Relaxed structures from a DFT study of Ru substituting for Al at the Σ3 (111)[1-10] symmetric tilt grain boundary in CsCl-type RuAl

They can include metastable forms and reference structures, such as a clean host or a free molecule. Learned potentials proposed many of the starting structures, and made any amorphous part.

A bicrystal and its third vector (Al55Ru57), relaxed in r2SCAN:
112
Lattice="8.4373 0 0 4.2186 7.3069 0 0.0001 0 25.02" pbc="T T T"
Al 4.219 1.219 0
Al 8.437 1.219 0
Al 6.328 4.872 0
Al 10.547 4.872 0
Ru 2.109 0 1.161
Ru 6.328 0.001 1.16
Ru 4.219 3.655 1.161
Ru 8.437 3.655 1.161
Al 2.109 2.437 1.951
Al 6.328 2.436 1.961
Al 4.219 6.09 1.961
Al 8.438 6.09 1.961
Ru 4.219 1.219 2.609
Ru 8.437 1.219 2.61
Ru 6.328 4.872 2.613
Ru 10.547 4.872 2.61
Al 2.11 0 3.754
Al 6.328 0.001 3.751
Al 4.22 3.655 3.754
Al 8.437 3.655 3.754
Ru 2.11 2.437 4.478
Ru 6.328 2.435 4.491
Ru 4.218 6.091 4.491
Ru 8.439 6.091 4.491
Al 4.218 1.22 5.361
Al 8.439 1.22 5.361
Al 6.328 4.872 5.357
Al 10.547 4.871 5.361
Ru 6.328 0.001 6.239
Ru 4.223 3.657 6.243
Ru 8.434 3.657 6.243
Ru 6.328 7.304 6.243
Al 2.11 2.437 7.084
Al 6.328 2.435 7.126
Al 4.218 6.091 7.126
Al 8.439 6.091 7.126
Ru 4.222 1.217 7.986
Ru 8.435 1.217 7.986
Ru 6.328 4.873 7.983
Ru 10.547 4.876 7.986
Al 6.328 0.001 8.742
Al 4.228 3.66 8.744
Al 8.429 3.66 8.744
Al 6.328 7.298 8.744
Ru 2.11 2.437 9.747
Ru 6.328 2.449 9.877
Ru 4.229 6.084 9.876
Ru 8.428 6.084 9.876
Al 4.21 1.224 10.53
Al 8.447 1.225 10.53
Al 6.328 4.873 10.522
Al 10.547 4.862 10.53
Ru 2.11 0.08 11.336
Ru 4.151 3.616 11.336
Ru 8.506 3.616 11.336
Ru 6.328 0.002 11.355
Ru 2.11 2.437 12.51
Al 6.328 2.498 12.51
Al 4.271 6.061 12.51
Al 8.386 6.061 12.51
Ru 6.328 0.002 13.665
Ru 2.11 0.08 13.685
Ru 4.151 3.616 13.685
Ru 8.506 3.616 13.685
Al 4.21 1.225 14.49
Al 8.447 1.225 14.491
Al 6.328 4.873 14.499
Al 10.547 4.862 14.49
Ru 6.328 2.449 15.144
Ru 4.229 6.085 15.144
Ru 8.427 6.085 15.144
Ru 2.11 2.437 15.273
Al 6.328 0.001 16.279
Al 4.227 3.66 16.276
Al 8.429 3.66 16.276
Al 6.328 7.298 16.277
Ru 4.222 1.218 17.035
Ru 8.435 1.218 17.035
Ru 6.328 4.873 17.037
Ru 10.547 4.876 17.034
Al 2.109 2.437 17.936
Al 6.328 2.435 17.894
Al 4.217 6.091 17.894
Al 8.439 6.091 17.894
Ru 6.328 0.001 18.781
Ru 4.222 3.657 18.777
Ru 8.434 3.657 18.777
Ru 6.328 7.304 18.777
Al 4.217 1.22 19.66
Al 8.439 1.22 19.66
Al 6.328 4.872 19.663
Al 10.547 4.871 19.66
Ru 2.109 2.437 20.542
Ru 6.328 2.436 20.53
Ru 4.218 6.091 20.53
Ru 8.439 6.091 20.53
Al 2.109 0 21.266
Al 6.328 0.001 21.27
Al 4.22 3.655 21.266
Al 8.437 3.655 21.266
Ru 4.218 1.219 22.411
Ru 8.437 1.219 22.411
Ru 6.328 4.872 22.408
Ru 10.547 4.872 22.411
Al 2.109 2.437 23.069
Al 6.328 2.436 23.06
Al 4.218 6.09 23.06
Al 8.438 6.09 23.06
Ru 2.109 0 23.86
Ru 6.328 0.001 23.86
Ru 4.219 3.655 23.86
Ru 8.437 3.655 23.86

A bicrystal and its third vector (Al27Ru29), relaxed in r2SCAN:
56
Lattice="4.2186 0 -0.0001 0 7.3069 0.0004 -0.0004 0.0013 25.0556" pbc="T T T"
Al 0 1.221 0
Al 2.11 4.873 0.001
Ru 2.109 0.001 1.161
Ru 0 3.656 1.16
Al 2.109 2.438 1.952
Al 0 6.091 1.962
Ru 0 1.22 2.61
Ru 2.109 4.874 2.613
Al 2.109 0 3.752
Al 0 3.655 3.752
Ru 2.109 2.435 4.481
Ru 0 6.089 4.493
Al 0 1.218 5.356
Al 2.109 4.87 5.358
Ru 0 3.656 6.241
Ru 2.109 7.302 6.243
Al 2.109 2.436 7.09
Al 0 6.09 7.13
Ru 0 1.216 7.977
Ru 2.109 4.878 7.983
Al 0 3.661 8.747
Al 2.109 7.302 8.756
Ru 2.109 2.447 9.764
Ru 0 6.072 9.888
Al 0 1.224 10.528
Al 2.109 4.861 10.545
Ru 0 3.576 11.339
Ru 2.109 0.093 11.36
Ru 2.109 2.503 12.528
Al 0 6.065 12.527
Ru 2.109 0.095 13.698
Ru 0 3.576 13.716
Al 0 1.227 14.53
Al 2.109 4.862 14.511
Ru 0 6.076 15.168
Ru 2.109 2.45 15.294
Al 0 3.664 16.308
Al 2.109 7.304 16.302
Ru 0 1.219 17.08
Ru 2.109 4.881 17.073
Al 0 6.093 17.926
Al 2.109 2.439 17.967
Ru 0 3.66 18.816
Ru 2.109 7.305 18.815
Al 0 1.222 19.701
Al 2.109 4.873 19.699
Ru 2.109 2.438 20.576
Ru 0 6.092 20.564
Al 2.109 0.002 21.304
Al 0 3.657 21.304
Ru 0 1.222 22.446
Ru 2.109 4.876 22.444
Al 2.109 2.44 23.105
Al 0 6.094 23.094
Ru 2.109 0.004 23.896
Ru 0 3.659 23.896

A bicrystal and its third vector (Al13Ru15), relaxed in r2SCAN:
28
Lattice="4.2186 0 0 2.1093 3.6535 0.0001 -0.0001 0.0008 25.1096" pbc="T T T"
Al 4.218 1.22 0.001
Ru 2.108 0.003 1.163
Al 2.108 2.439 1.959
Ru 4.217 1.222 2.615
Al 2.108 0.004 3.752
Ru 2.108 2.44 4.49
Al 4.217 1.223 5.36
Ru 2.108 0.005 6.24
Al 2.107 2.441 7.106
Ru 4.217 1.223 7.985
Al 2.108 0.005 8.759
Ru 2.108 2.442 9.8
Al 4.217 1.224 10.568
Ru 2.108 0.006 11.355
Ru 2.103 2.436 12.557
Ru 2.108 0.005 13.755
Al 4.217 1.222 14.544
Ru 2.109 2.44 15.313
Al 2.108 0.004 16.353
Ru 4.218 1.222 17.128
Al 2.108 2.44 18.005
Ru 2.109 0.004 18.872
Al 4.218 1.221 19.752
Ru 2.109 2.439 20.621
Al 2.109 0.003 21.361
Ru 4.218 1.221 22.497
Al 2.108 2.439 23.153
Ru 2.108 0.003 23.95
